Relaxed point defects in IrO3 (R-3c)

Each is one defect in a periodic cell, named by the atoms that it adds and removes. Nearby atoms may have rearranged, and its site needn't be the most stable one. Unless it was free, the lattice is the bulk crystal's, which may come from another functional.

One interstitial H atom (HIr16O48), relaxed in PBEsol with the lattice free:
65
Lattice="-4.7908 -8.325 -0.0043 -9.5815 0 0 4.7908 -2.7794 -8.5071" pbc="T T T"
Ir 4.786 -2.782 -8.502
O -4.047 -9.706 -7.473
O -6.374 -8.308 -7.451
O -3.976 -6.975 -7.456
O -6.409 -5.575 -7.464
O 0.811 -4.144 -7.477
O -1.577 -2.823 -7.453
O -8.844 -9.726 -7.43
O -1.583 -8.287 -7.442
O 0.813 -6.985 -7.442
O -1.643 -5.551 -7.446
O -3.976 -4.127 -7.439
O 3.189 -2.837 -7.446
Ir -4.794 -8.319 -6.398
Ir -0.01 -8.33 -6.377
Ir -2.396 -4.165 -6.383
Ir 2.399 -4.225 -6.433
O -10.42 -9.671 -5.308
O -5.584 -9.704 -5.321
O -8.004 -8.37 -5.324
O -3.228 -8.364 -5.315
O -5.555 -6.941 -5.333
O -0.764 -6.94 -5.309
O -8.019 -5.517 -5.327
O -3.213 -5.511 -5.318
O -5.629 -4.21 -5.334
O -0.794 -4.177 -5.321
O -3.145 -2.778 -5.319
H 0.573 -2.778 -5.319
O 1.579 -2.778 -5.319
Ir -4.801 -5.552 -4.265
Ir -2.396 -1.391 -4.254
Ir -11.974 -9.656 -4.209
Ir -9.585 -5.562 -4.244
O -11.2 -8.306 -3.178
O -6.434 -8.33 -3.196
O -8.767 -6.906 -3.186
O -3.978 -6.896 -3.2
O -6.374 -5.595 -3.2
O -1.584 -5.573 -3.19
O -8.837 -4.175 -3.168
O -4.053 -4.155 -3.212
O -6.393 -2.719 -3.192
O -1.577 -2.734 -3.185
O -3.976 -1.429 -3.199
O 0.811 -1.413 -3.16
Ir -7.186 -6.939 -2.128
Ir -2.407 -6.927 -2.125
Ir -9.59 -2.78 -2.112
Ir -4.796 -2.774 -2.135
O -12.801 -8.281 -1.063
O -8.009 -8.295 -1.077
O -10.407 -6.965 -1.068
O -5.614 -6.978 -1.062
O -7.941 -5.551 -1.067
O -3.181 -5.551 -1.067
O -10.407 -4.137 -1.067
O -5.614 -4.123 -1.073
O -8.009 -2.807 -1.058
O -3.22 -2.821 -1.071
O -5.557 -1.381 -1.085
O -0.766 -1.396 -1.046
Ir -9.59 -8.322 -0.023
Ir -7.186 -4.162 -0.006
Ir -2.407 -4.175 -0.009
